Relaxed point defects in NaLi2Ga4SbTe6 (P1)

Each is one defect in a periodic cell, named by the atoms that it adds and removes. Nearby atoms may have rearranged, and its site needn't be the most stable one. Unless it was free, the lattice is the bulk crystal's, which may come from another functional.

Sb in place of one Na atom (Ga16Li8Na3Sb5Te24, charge -1, atomic moments summing to 0.5 μB), relaxed in r2SCAN:
56
Lattice="0.031 9.0148 -7.3416 -8.9588 7.537 0.0307 3.9762 4.712 14.8064" pbc="T T T"
Ga -6.385 13.244 -6.314
Te -5.118 14.704 -4.54
Li -1.189 6.26 -4.194
Te -2.602 11.193 -3.691
Ga -0.102 10.557 -2.897
Te -0.19 7.928 -2.29
Li -6.645 14.507 -2.273
Li -5.132 6.959 -2.111
Te -6.738 11.919 -1.393
Na -2.537 3.515 -1.02
Na -3.88 11.224 -1.015
Te -3.703 8.349 -0.213
Te -4.95 15.373 -0.215
Ga -1.152 7.745 0.14
Ga -8.869 7.727 0.209
Te -2.087 12.615 0.911
Te -1.152 5.241 0.964
Ga -7.714 11.693 1.072
Ga 0.375 11.687 1.106
Ga -5.098 8.23 2.022
Sb 0.149 9.14 2.008
Sb -7.649 9.185 2.044
Ga -6.313 15.563 2.092
Te -6.308 13.051 2.884
Te 1.442 13.247 2.956
Li -2.599 4.875 3.224
Li -3.663 12.226 3.196
Te -4.971 17.243 3.67
Te -3.888 9.529 4.014
Ga -2.522 16.466 4.246
Ga -1.36 8.78 4.3
Te -2.603 13.994 5.099
Te -1.216 6.275 5.158
Li 1.385 5.081 5.328
Li -0.028 13.085 5.28
Te -0.268 10.472 6.023
Te 1.748 2.445 6.197
Na 2.604 9.74 6.292
Te 2.643 6.844 7.061
Te 1.52 14.362 7.174
Sb -4.231 9.319 7.299
Ga -2.343 6.155 7.545
Ga -3.733 14.09 7.485
Te -4.846 18.889 8.324
Ga -1.157 10.373 8.502
Te -3.421 11.751 8.693
Sb -1.124 7.766 9.304
Sb -2.349 15.399 9.33
Ga 1.408 6.731 9.398
Ga 0.171 14.3 9.442
Te 0.229 11.788 10.299
Li -5.018 10.969 10.732
Te 2.739 8.261 11.089
Ga -3.778 14.968 11.639
Te -3.765 12.528 12.608
Te -1.413 9.024 13.375

Sb in place of one Na atom (Ga16Li8Na3Sb5Te24, charge -3, atomic moments summing to 0.5 μB), loosely relaxed in r2SCAN:
56
Lattice="0.031 9.0148 -7.3416 -8.9588 7.537 0.0307 3.9762 4.712 14.8064" pbc="T T T"
Ga -6.381 13.229 -6.199
Te -5.085 14.713 -4.459
Te -2.512 11.203 -3.596
Ga -0.069 10.374 -3.044
Te -0.312 7.84 -2.33
Li -6.793 14.406 -2.325
Te -6.617 11.836 -1.342
Na -3.696 11.342 -0.806
Te -5.236 15.342 -0.37
Te -3.76 8.349 -0.21
Ga -8.837 7.661 0.194
Ga -1.216 7.72 0.153
Te -1.2 5.173 0.898
Ga -7.718 11.709 1.078
Ga 0.082 11.711 1.108
Te -2.161 12.974 1.108
Ga -6.405 15.555 1.918
Sb 0.08 9.14 1.961
Sb -7.62 9.169 2.004
Ga -5.048 8.243 2.108
Te 1.569 13.007 2.912
Te -6.388 13.09 2.893
Li -3.72 12.256 3.239
Li -2.487 4.944 3.318
Te -4.843 17.089 3.499
Te -3.867 9.566 4.069
Ga -2.405 16.316 4.249
Ga -1.308 8.807 4.261
Li 0.093 13.144 5.231
Te -2.538 13.884 5.19
Li 1.229 5.307 5.292
Te -1.272 6.431 5.307
Te -0.15 10.527 5.881
Te 1.301 2.657 6.092
Na 2.748 9.818 6.138
Te 2.671 6.942 7.029
Te 1.591 14.439 7.192
Sb -4.063 9.084 7.377
Ga -3.728 14.111 7.512
Ga -2.327 6.89 7.89
Ga -1.424 10.103 8.199
Te -4.87 18.857 8.422
Te -3.488 11.82 8.671
Ga 1.516 6.491 9.375
Sb -2.258 15.376 9.383
Ga 0.246 14.24 9.485
Sb -0.572 8.04 9.831
Te 0.155 11.727 10.157
Li 2.631 10.821 10.611
Li -4.885 10.811 10.692
Te 2.931 8.095 11.055
Ga -3.631 14.87 11.685
Li -1.069 11.556 12.638
Te -3.688 12.408 12.625
Te -1.509 8.971 13.502
Na 1.376 8.263 13.586

Sb in place of one Li atom (Ga16Li7Na4Sb5Te24, charge +2), relaxed in r2SCAN:
56
Lattice="0.031 9.0148 -7.3416 -8.9588 7.537 0.0307 3.9762 4.712 14.8064" pbc="T T T"
Ga -6.302 13.244 -6.219
Te -4.964 14.651 -4.418
Li -1.221 6.327 -4.098
Te -2.481 11.038 -3.654
Ga -0.054 10.253 -3.074
Te 0.022 7.812 -2.172
Li -6.363 14.483 -2.047
Te -6.691 11.857 -1.35
Na -3.837 11.098 -1.013
Te -3.697 8.242 -0.218
Te -4.867 16.004 -0.236
Ga -8.835 7.736 0.154
Ga -1.153 7.692 0.182
Te -1.205 5.164 0.916
Ga -7.801 11.634 1.039
Ga -0.025 11.797 1.017
Te -2.474 12.791 1.026
Sb 0.116 9.234 1.949
Ga -5.021 8.126 2.039
Sb -7.56 9.141 2.013
Ga -6.229 15.845 1.982
Te -6.345 13.255 2.759
Te 1.364 13.119 2.86
Li -2.442 4.693 3.226
Li -3.776 12.449 3.373
Te -3.826 9.741 3.795
Te -5.01 17.087 4.046
Ga -1.408 8.992 4.251
Ga -2.462 16.39 4.425
Sb 1.421 7.334 4.885
Te -1.362 6.451 5.143
Te -2.391 13.882 5.211
Li 0.199 12.889 5.348
Te 0.795 3.071 5.893
Te 0.05 10.231 6.131
Na -5.326 9.909 6.414
Na 2.934 9.301 7.069
Te 1.58 14.392 7.14
Te -6.234 13.718 7.189
Ga -3.427 13.816 7.603
Ga -2.421 6.286 7.673
Te -3.533 11.289 8.37
Ga -1.11 10.315 8.54
Te -4.724 18.997 8.519
Sb -1.134 7.761 9.431
Ga 0.246 14.277 9.393
Sb -2.264 15.362 9.406
Ga 1.317 6.627 9.5
Te 0.184 11.785 10.272
Li -5.01 10.847 10.68
Te 2.824 8.262 10.876
Ga -3.741 14.928 11.654
Te -3.8 12.483 12.54
Li -1.211 11.631 12.665
Te -1.376 9.023 13.468
Na 1.498 8.224 13.583

Sb in place of one Li atom (Ga16Li7Na4Sb5Te24, charge +4), loosely relaxed in r2SCAN:
56
Lattice="0.031 9.0148 -7.3416 -8.9588 7.537 0.0307 3.9762 4.712 14.8064" pbc="T T T"
Ga -6.228 13.201 -6.272
Te -4.937 14.662 -4.504
Li -1.15 6.38 -4.113
Te -2.467 11.126 -3.654
Ga -0.052 10.345 -3.284
Te 0.065 7.992 -2.2
Li -6.406 14.521 -2.241
Te -6.851 11.949 -1.45
Na -3.969 11.277 -1.068
Te -3.715 8.396 -0.292
Te -4.942 15.523 -0.11
Ga -1.209 7.764 0.102
Ga -8.774 7.65 0.151
Ga -2.393 15.175 0.435
Te -1.29 5.211 0.77
Ga -7.911 11.636 0.943
Te -2.385 12.655 1.056
Ga 0.018 11.742 1.267
Sb 0.147 9.138 1.941
Sb -7.505 9.173 1.912
Ga -4.949 8.131 1.993
Ga -6.28 15.777 2.15
Te -6.447 13.133 2.798
Li -2.441 4.749 3.113
Te 1.344 13.1 3.072
Li -3.819 12.228 3.37
Te -3.729 9.533 3.864
Te -5.04 17.28 3.862
Ga -1.234 8.911 4.256
Ga -2.625 16.447 4.45
Te -1.332 6.327 5.176
Te -2.746 13.948 5.201
Sb 1.392 5.587 5.403
Li -0.16 13.04 5.41
Te 1.107 2.864 6.058
Te -0.178 10.411 6.092
Na 2.675 9.972 6.494
Na -4.983 9.409 6.559
Te 1.647 14.316 7.112
Ga -3.431 13.81 7.711
Te 2.865 7.193 7.837
Te -3.642 11.313 8.394
Ga -1.196 10.375 8.517
Te -4.66 18.913 8.497
Ga 0.377 14.237 9.392
Sb -2.099 15.328 9.388
Sb -1.273 7.807 9.479
Ga 1.035 6.548 9.737
Te 0.215 11.745 10.258
Te 3.059 8.173 10.584
Li -4.999 10.971 10.677
Ga -3.501 14.801 11.634
Te -3.685 12.406 12.559
Li -1.103 11.58 12.68
Na 1.556 8.115 13.45
Te -1.317 8.957 13.429

Sb in place of one Li atom (Ga16Li7Na4Sb5Te24, charge -2), loosely relaxed in r2SCAN:
56
Lattice="0.031 9.0148 -7.3416 -8.9588 7.537 0.0307 3.9762 4.712 14.8064" pbc="T T T"
Te -5.115 14.539 -4.543
Li -1.21 6.244 -4.195
Te -2.567 11.063 -3.613
Ga -0.094 10.268 -3.147
Li -5.142 7.302 -2.169
Te -0.059 7.805 -2.24
Li -6.419 14.47 -2.085
Te -6.707 11.827 -1.45
Na -3.809 11.383 -0.837
Te -3.695 8.447 -0.18
Te -4.971 15.861 -0.139
Ga -8.784 7.704 0.212
Ga -1.199 7.693 0.17
Te -1.269 5.134 0.835
Ga -7.762 11.73 1.001
Ga -0.002 11.713 1.136
Te -2.367 12.834 1.315
Sb 0.124 9.112 2.001
Sb -7.555 9.17 1.997
Ga -4.989 8.107 2.137
Ga -6.294 15.601 2.139
Te -6.273 13.03 2.736
Te 1.509 13.034 2.861
Li -2.564 4.768 3.184
Te -3.765 9.788 3.769
Te -5.095 16.959 4.093
Ga -2.457 16.855 4.229
Ga -1.382 8.85 4.296
Sb -3.409 12.908 5.016
Li 1.179 5.432 5.054
Te -1.415 6.355 5.14
Li 0.242 12.889 5.201
Te -1.538 14.837 5.52
Te 0.931 2.852 5.997
Te -0.115 10.378 6.05
Na -5.094 9.802 6.476
Na 2.58 9.315 6.814
Te 2.624 6.421 7.178
Te 1.644 14.34 7.188
Ga -2.445 6.233 7.608
Ga -3.766 13.253 7.572
Te -4.82 18.876 8.338
Ga -2.411 17.825 8.419
Ga -1.133 10.289 8.472
Te -3.613 10.919 8.812
Sb -2.419 15.138 9.116
Sb -1.102 7.773 9.313
Ga 1.318 6.548 9.413
Ga 0.163 14.278 9.378
Te 0.197 11.772 10.232
Te 2.708 8.215 10.969
Li -5.046 10.635 11.063
Ga -3.773 14.967 11.491
Te -3.824 12.558 12.562
Te -1.392 9.459 13.41
Na 1.297 8.144 13.589

Sb in place of one Li atom (Ga16Li7Na4Sb5Te24, charge -4), loosely relaxed in r2SCAN:
56
Lattice="0.031 9.0148 -7.3416 -8.9588 7.537 0.0307 3.9762 4.712 14.8064" pbc="T T T"
Te -5.163 14.484 -4.612
Li -1.196 6.267 -4.098
Te -2.588 11.112 -3.515
Ga -0.074 10.331 -3.097
Li -6.419 14.426 -2.167
Te -0.047 7.885 -2.141
Li -5.176 7.262 -2.025
Te -6.733 11.793 -1.454
Na -2.753 3.532 -0.973
Na -3.857 11.405 -0.684
Te -4.626 15.722 -0.551
Te -3.703 8.446 -0.074
Ga -8.878 7.619 0.256
Ga -1.136 7.863 0.345
Te -1.182 5.239 0.906
Ga -7.753 11.639 1.025
Ga -0.002 11.712 1.136
Te -2.264 12.954 1.284
Ga -6.377 15.289 1.537
Sb -7.62 9.093 1.994
Sb 0.206 9.243 2.187
Ga -5.025 8.141 2.261
Te -6.076 12.783 2.638
Te 1.561 13.081 2.856
Li -2.55 4.828 3.238
Te -5.083 16.803 3.674
Te -4.014 9.989 3.882
Ga -2.534 16.732 4.105
Ga -1.578 8.956 4.215
Li 1.546 5.53 5.001
Te -1.069 6.372 4.992
Sb -3.634 12.934 5.046
Li 0.315 12.916 5.209
Te -1.604 14.734 5.448
Te 0.961 2.956 6.008
Te -0.228 10.46 6.08
Na 2.557 9.399 6.313
Na -5.158 9.629 6.642
Te 2.659 6.614 7.306
Te 1.559 14.376 7.272
Ga -2.171 6.223 7.354
Ga -3.795 13.248 7.627
Te -4.951 18.752 8.305
Ga -2.493 17.776 8.388
Ga -1.08 10.33 8.532
Te -3.587 10.927 8.855
Sb -2.467 15.103 9.164
Sb -1.073 7.778 9.257
Ga 1.328 6.628 9.53
Ga 0.132 14.301 9.503
Te 0.187 11.803 10.366
Li -5.049 10.527 11.074
Te 2.649 8.233 11.187
Ga -3.83 14.934 11.542
Te -3.872 12.509 12.607
Te -1.511 9.367 13.343

Sb in place of one Li atom (Ga16Li7Na4Sb5Te24, charge +1, atomic moments summing to 0.5 μB), loosely relaxed in r2SCAN:
56
Lattice="0.031 9.0148 -7.3416 -8.9588 7.537 0.0307 3.9762 4.712 14.8064" pbc="T T T"
Ga -6.319 13.214 -6.251
Te -5.004 14.652 -4.45
Li -1.156 6.314 -4.08
Te -2.468 11.032 -3.632
Ga -0.023 10.301 -3.045
Te 0.047 7.848 -2.151
Li -6.338 14.492 -2.032
Te -6.658 11.868 -1.33
Na -3.806 11.107 -0.974
Te -4.82 16.034 -0.271
Te -3.712 8.238 -0.216
Ga -8.845 7.722 0.142
Ga -1.162 7.7 0.193
Te -1.2 5.166 0.91
Ga -7.781 11.66 1.046
Ga -0.002 11.803 1.021
Te -2.447 12.819 1.04
Ga -6.254 15.849 1.914
Ga -5.07 8.14 2.03
Sb -7.594 9.148 1.998
Sb 0.077 9.244 1.967
Te -6.363 13.272 2.723
Te 1.406 13.052 2.907
Li -2.49 4.685 3.196
Li -3.786 12.513 3.38
Te -3.977 9.801 3.794
Te -5.006 17.039 3.987
Ga -1.537 9.072 4.199
Ga -2.468 16.307 4.402
Sb 1.224 7.392 4.709
Te -1.484 6.506 5.049
Te -2.395 13.839 5.295
Li 0.186 12.877 5.353
Te 0.823 3.145 5.896
Te -0.027 10.221 6.098
Na -5.324 9.972 6.508
Na 2.839 9.328 6.944
Te 1.569 14.392 7.145
Te -6.081 13.851 7.246
Ga -2.379 6.31 7.643
Ga -3.46 13.757 7.723
Te -3.454 11.214 8.455
Te -4.751 18.962 8.476
Ga -1.066 10.215 8.582
Ga 0.263 14.258 9.418
Sb -2.225 15.347 9.429
Ga 1.477 6.546 9.481
Sb -1.02 7.666 9.452
Te 0.249 11.751 10.268
Li -4.97 10.789 10.708
Te 2.838 8.249 10.964
Ga -3.714 14.954 11.668
Te -3.777 12.497 12.543
Li -1.194 11.616 12.634
Te -1.413 9.003 13.429
Na 1.461 8.235 13.611

Sb in place of one Li atom (Ga16Li7Na4Sb5Te24, charge +3, atomic moments summing to 0.6 μB), relaxed in r2SCAN:
56
Lattice="0.031 9.0148 -7.3416 -8.9588 7.537 0.0307 3.9762 4.712 14.8064" pbc="T T T"
Ga -6.334 13.175 -6.267
Te -5 14.64 -4.52
Li -1.192 6.32 -4.037
Te -2.473 11.114 -3.677
Ga -0.055 10.308 -3.288
Te 0.067 7.956 -2.184
Li -6.395 14.472 -2.198
Te -6.708 11.889 -1.442
Na -3.861 11.181 -1.052
Te -3.695 8.316 -0.285
Te -4.945 15.66 -0.144
Ga -1.173 7.777 0.143
Ga -8.834 7.64 0.161
Ga -2.411 15.247 0.436
Te -1.158 5.251 0.889
Ga -7.77 11.676 0.943
Te -2.362 12.703 1.016
Ga 0.044 11.789 1.276
Sb -7.521 9.172 1.9
Ga -4.993 8.111 1.976
Sb 0.153 9.178 1.98
Ga -6.261 15.816 2.129
Te -6.232 13.154 2.677
Te 1.395 13.183 3.012
Li -2.502 4.748 3.125
Li -3.689 12.258 3.353
Te -3.748 9.57 3.797
Te -4.976 17.246 3.877
Ga -1.268 8.928 4.275
Ga -2.539 16.419 4.42
Te -1.483 6.376 5.187
Te -2.609 13.924 5.198
Sb 1.301 5.511 5.271
Li -0.043 13.038 5.372
Te 1.106 2.792 6.076
Te -0.188 10.424 6.103
Na -4.937 9.538 6.513
Na 2.666 9.85 6.504
Te 1.594 14.356 7.143
Te 2.762 6.928 7.373
Ga -3.51 13.786 7.65
Ga -1.194 10.35 8.545
Te -3.632 11.31 8.456
Te -4.761 18.904 8.52
Ga 0.261 14.252 9.391
Sb -2.246 15.312 9.401
Sb -1.157 7.784 9.466
Ga 1.274 6.663 9.614
Te 0.199 11.76 10.269
Li -5.003 10.939 10.738
Te 2.874 8.246 10.946
Ga -3.704 14.853 11.656
Te -3.715 12.434 12.59
Li -1.138 11.564 12.667
Te -1.358 8.964 13.462
Na 1.528 8.198 13.646

Sb in place of one Li atom (Ga16Li7Na4Sb5Te24, charge -1, atomic moments summing to 0.5 μB), loosely relaxed in r2SCAN:
56
Lattice="0.031 9.0148 -7.3416 -8.9588 7.537 0.0307 3.9762 4.712 14.8064" pbc="T T T"
Te -5.11 14.518 -4.548
Li -1.258 6.238 -4.204
Te -2.549 11.048 -3.623
Ga -0.084 10.251 -3.128
Li -5.15 7.254 -2.2
Te -0.069 7.78 -2.244
Li -6.429 14.441 -2.1
Te -6.638 11.815 -1.408
Na -3.746 11.279 -0.837
Te -3.672 8.345 -0.193
Te -4.973 15.784 -0.146
Ga -8.774 7.686 0.214
Ga -1.144 7.688 0.19
Te -1.144 5.15 0.924
Ga -7.66 11.701 1.049
Ga -0.003 11.723 1.14
Te -2.377 12.807 1.318
Sb -7.544 9.144 2.005
Sb 0.156 9.131 2.014
Ga -5.037 8.046 2.058
Ga -6.266 15.59 2.142
Te -6.246 13.044 2.823
Te 1.542 13.093 2.798
Li -2.554 4.746 3.199
Te -3.796 9.66 3.711
Te -5.009 16.933 4.065
Ga -2.386 16.816 4.192
Ga -1.398 8.799 4.256
Sb -3.387 12.883 5.039
Li 1.186 5.425 5.121
Te -1.396 6.33 5.147
Li 0.402 12.982 5.185
Te -1.507 14.811 5.552
Te 0.94 2.845 6.011
Te -0.334 10.514 5.982
Na -5.122 9.661 6.426
Na 2.421 9.561 6.644
Te 2.58 6.657 7.169
Te 1.666 14.371 7.21
Ga -2.447 6.191 7.594
Ga -3.873 13.363 7.593
Te -4.837 18.865 8.345
Ga -1.248 10.331 8.45
Ga -2.437 17.812 8.41
Te -3.736 10.964 8.742
Sb -2.435 15.158 9.163
Sb -1.106 7.788 9.253
Ga 0.152 14.277 9.379
Ga 1.354 6.634 9.454
Te 0.142 11.759 10.193
Li -5.047 10.636 11.05
Te 2.703 8.231 11.078
Ga -3.773 14.971 11.555
Te -3.816 12.542 12.566
Te -1.403 9.411 13.395
Na 1.333 8.221 13.73

Sb in place of one Li atom (Ga16Li7Na4Sb5Te24, charge -3, atomic moments summing to 0.6 μB), loosely relaxed in r2SCAN:
56
Lattice="0.031 9.0148 -7.3416 -8.9588 7.537 0.0307 3.9762 4.712 14.8064" pbc="T T T"
Te -5.138 14.516 -4.556
Li -1.216 6.235 -4.135
Te -2.59 11.072 -3.568
Ga -0.093 10.295 -3.131
Te -0.069 7.841 -2.192
Li -5.152 7.3 -2.113
Li -6.434 14.446 -2.122
Te -6.731 11.816 -1.445
Na -3.849 11.378 -0.765
Te -4.853 15.79 -0.297
Te -3.697 8.437 -0.123
Ga -8.821 7.648 0.235
Ga -1.162 7.782 0.262
Te -1.228 5.192 0.878
Ga -7.747 11.71 1.033
Ga -0.016 11.714 1.103
Te -2.33 12.887 1.286
Sb -7.597 9.142 1.991
Ga -6.26 15.479 1.966
Sb 0.183 9.186 2.078
Ga -5.031 8.118 2.187
Te -6.156 12.911 2.733
Te 1.513 13.059 2.838
Li -2.572 4.769 3.2
Te -3.894 9.858 3.812
Te -5.036 16.932 3.924
Ga -1.477 8.884 4.248
Ga -2.439 16.833 4.188
Li 1.307 5.487 5.029
Sb -3.449 12.915 4.991
Te -1.297 6.343 5.065
Li 0.264 12.902 5.193
Te -1.543 14.822 5.511
Te 0.939 2.915 5.974
Te -0.159 10.401 6.043
Na -5.134 9.718 6.535
Na 2.593 9.375 6.572
Te 2.639 6.512 7.214
Te 1.61 14.328 7.229
Ga -2.35 6.229 7.483
Ga -3.777 13.25 7.553
Ga -2.444 17.791 8.422
Te -4.871 18.808 8.357
Ga -1.105 10.304 8.478
Te -3.599 10.926 8.8
Sb -2.45 15.112 9.136
Sb -1.085 7.775 9.269
Ga 1.328 6.587 9.449
Ga 0.14 14.274 9.433
Te 0.188 11.771 10.289
Li -5.055 10.634 11.028
Te 2.666 8.209 11.087
Ga -3.807 14.949 11.521
Te -3.84 12.528 12.58
Te -1.424 9.441 13.412
Na 1.264 8.168 13.736

Sb in place of one Ga atom (Ga15Li8Na4Sb5Te24, charge +2), relaxed in r2SCAN:
56
Lattice="0.031 9.0148 -7.3416 -8.9588 7.537 0.0307 3.9762 4.712 14.8064" pbc="T T T"
Te -5.083 14.623 -4.534
Li -1.285 6.215 -4.154
Te -2.159 11.104 -4.024
Ga 0.038 10.218 -2.826
Te -0.057 7.74 -2.196
Li -6.411 14.444 -2.039
Na -3.612 11.286 -1.316
Te -6.576 11.824 -1.28
Na -2.525 3.471 -0.991
Te -3.497 8.349 -0.359
Te -4.886 15.714 -0.147
Ga -0.028 0.088 0.081
Ga -0.98 7.737 0.28
Te -1.143 5.249 0.959
Te -2.333 12.679 0.992
Ga -7.672 11.853 1.126
Ga 0.103 11.768 1.216
Sb -5.122 8.277 1.918
Sb -8.011 9.274 2.041
Sb 0.282 9.195 2.06
Ga -6.164 15.667 2.143
Te 1.44 13.234 2.924
Te -6.313 13.149 2.952
Li -2.486 4.887 3.259
Li -3.721 12.398 3.282
Te -3.622 9.644 3.83
Te -4.917 17.241 3.832
Ga -1.146 8.699 4.31
Ga -2.49 16.416 4.341
Te -1.264 6.277 5.224
Li -0.053 12.985 5.161
Te -2.553 13.963 5.218
Li 1.321 5.443 5.314
Te 1.144 2.847 6.136
Te -0.308 10.448 6.054
Na 2.564 9.751 6.407
Na -4.98 9.582 6.551
Te 1.452 14.281 7.035
Te -6.185 14.403 7.196
Ga -2.363 6.213 7.649
Ga -3.639 13.872 7.624
Te -4.861 18.879 8.432
Ga -1.266 10.292 8.526
Te -3.644 11.378 8.466
Ga -2.456 17.865 8.453
Ga 0.184 14.199 9.326
Ga 1.463 6.729 9.432
Sb -1.077 7.732 9.403
Sb -2.301 15.337 9.432
Te 0.144 11.746 10.25
Li -4.987 10.944 10.758
Te 2.775 8.248 11.157
Ga -3.76 14.977 11.732
Te -3.723 12.516 12.632
Li -1.158 11.602 12.674
Te -1.377 9.007 13.434

Na in place of one Te atom (Ga16Li8Na5Sb4Te23, charge +1), relaxed in r2SCAN:
56
Lattice="0.031 9.0148 -7.3416 -8.9588 7.537 0.0307 3.9762 4.712 14.8064" pbc="T T T"
Ga -6.357 13.216 -6.322
Te -4.987 14.684 -4.584
Li -1.283 6.291 -4.194
Te -2.362 11.093 -3.638
Ga 0.112 10.293 -3.173
Te 0.022 7.811 -2.291
Li -6.41 14.345 -2.253
Li -5.134 7.012 -2.093
Te -6.459 11.758 -1.347
Na -2.49 3.515 -1.107
Na -3.394 11.451 -0.838
Te -3.583 8.443 -0.252
Te -4.697 15.003 0.033
Ga -8.804 7.663 0.084
Ga -1.046 7.756 0.148
Te -1.055 5.216 0.869
Ga -0.522 11.946 0.873
Ga -7.622 11.711 1.054
Sb -7.51 9.151 1.877
Sb 0.223 9.306 1.888
Ga -4.963 8.212 1.974
Ga -6.285 15.615 2.192
Na -3.245 12.657 2.413
Te 1.241 13.198 2.67
Te -6.354 13.086 2.993
Li -2.486 4.754 3.114
Te -4.867 17.32 3.617
Te -3.703 9.708 3.807
Ga -1.192 8.898 4.158
Ga -2.465 16.5 4.287
Te -1.304 6.373 5.075
Te -2.455 14.009 5.125
Li 0.152 13.092 5.204
Li 1.194 5.361 5.321
Li -4.824 12.028 5.413
Te 1.204 2.746 6.045
Te -0.077 10.462 5.971
Na 2.788 9.732 6.279
Na -5.101 8.879 6.471
Te -6.096 14.371 7.075
Te 1.601 14.386 7.16
Ga -2.264 6.71 7.431
Ga -3.531 13.905 7.585
Te -3.655 11.286 8.094
Ga -1.174 10.392 8.359
Te -4.806 18.891 8.379
Ga 1.562 6.67 9.364
Sb -0.951 7.84 9.375
Ga 0.29 14.307 9.431
Sb -2.227 15.356 9.386
Te 0.08 11.79 10.219
Li -5.116 11.055 10.436
Te 2.849 8.259 11.038
Ga -3.69 14.939 11.67
Te -3.782 12.448 12.448
Te -1.36 9.059 13.398

Na in place of one Te atom (Ga16Li8Na5Sb4Te23, charge +3), relaxed in r2SCAN:
56
Lattice="0.031 9.0148 -7.3416 -8.9588 7.537 0.0307 3.9762 4.712 14.8064" pbc="T T T"
Ga -6.415 13.234 -6.302
Te -5.023 14.67 -4.546
Te -2.337 11.125 -3.645
Ga 0.067 10.176 -3.247
Te 0.027 7.751 -2.305
Li -6.395 14.37 -2.219
Te -6.667 11.804 -1.366
Na -2.498 3.629 -1.065
Na -3.791 11.211 -1.069
Te -3.596 8.345 -0.27
Te -4.634 14.977 0.011
Ga -8.85 7.651 0.076
Ga -1.082 7.657 0.079
Te -1.071 5.209 1.01
Ga 0.773 11.393 1.028
Ga -7.654 11.667 1.082
Sb 0.326 8.975 1.942
Sb -7.497 9.109 1.865
Ga -4.952 8.163 1.974
Ga -6.106 15.493 2.221
Na -3.155 12.702 2.477
Te 0.988 13.313 2.7
Te -6.263 12.991 2.979
Li -2.541 4.796 3.215
Te -4.87 17.344 3.577
Te -3.625 9.804 3.668
Ga -1.189 8.977 4.242
Ga -2.482 16.546 4.341
Te -1.32 6.459 5.079
Te -2.489 14.053 5.156
Li 1.199 5.497 5.271
Li -4.788 12.088 5.417
Li 0.074 13.113 5.366
Te 1.26 2.797 5.896
Te -0.054 10.494 6.031
Na -4.994 8.857 6.276
Na 2.825 9.768 6.252
Te -6.1 14.402 7.037
Te 1.589 14.484 7.155
Ga -2.274 6.879 7.426
Ga -3.546 13.922 7.623
Te -3.719 11.301 8.095
Ga -1.223 10.479 8.404
Te -4.861 18.901 8.404
Ga 1.494 6.823 9.24
Sb -0.996 7.945 9.407
Ga 0.274 14.361 9.417
Sb -2.259 15.384 9.413
Te 0.06 11.861 10.225
Li -5.239 11.111 10.446
Li 2.628 10.964 10.604
Te 2.768 8.221 11.039
Ga -3.769 14.908 11.644
Te -3.836 12.431 12.441
Li -1.221 11.709 12.669
Te -1.388 9.089 13.437

Na in place of one Te atom (Ga16Li8Na5Sb4Te23, charge -1), relaxed in r2SCAN:
56
Lattice="0.031 9.0148 -7.3416 -8.9588 7.537 0.0307 3.9762 4.712 14.8064" pbc="T T T"
Te -5.129 14.383 -4.386
Li -1.313 6.229 -4.072
Te -2.504 11.063 -3.615
Ga -0.043 10.244 -3.145
Te -0.129 7.812 -2.129
Li -6.535 14.344 -2.055
Li -5.093 7.049 -1.787
Te -6.733 11.744 -1.32
Na -2.496 3.528 -0.959
Na -3.878 10.998 -1.025
Te -4.856 15.684 -0.238
Ga -8.901 7.64 0.194
Ga -1.12 7.79 0.342
Te -3.694 8.348 0.338
Te -2.173 12.713 0.812
Ga 0.28 11.664 1.03
Te -1.131 5.219 1.058
Ga -7.758 11.555 1.126
Sb -7.55 9.018 1.999
Ga -6.282 15.642 1.996
Sb 0.221 9.206 2.138
Na -3.74 10.836 2.658
Li -3.73 14.185 2.671
Te -6.253 13.039 2.816
Ga -4.926 8.089 2.915
Te 1.494 13.139 2.873
Li -2.541 4.78 3.343
Te -4.796 17.086 3.723
Ga -1.681 9.297 4.344
Ga -2.312 16.381 4.358
Te -1.345 6.588 5.04
Li 1.193 5.47 5.146
Te -2.441 13.852 5.132
Li 0.138 12.909 5.308
Na -4.786 9.421 5.788
Te 1.211 2.821 5.905
Te 0.093 10.368 6.187
Na 2.907 9.55 6.387
Te -6.166 14.213 7.124
Te 1.505 14.356 7.196
Ga -2.265 6.281 7.437
Ga -3.618 13.651 7.543
Te -3.596 11.075 8.133
Ga -1.094 10.301 8.493
Te -4.876 18.837 8.475
Ga -2.469 17.783 8.593
Sb -0.999 7.695 9.344
Ga 1.5 6.628 9.39
Sb -2.362 15.167 9.354
Ga 0.197 14.229 9.473
Te 0.051 11.753 10.401
Li -4.889 10.827 10.538
Te 2.755 8.172 11.119
Ga -3.779 14.838 11.671
Te -3.779 12.385 12.578
Te -1.394 9.012 13.513
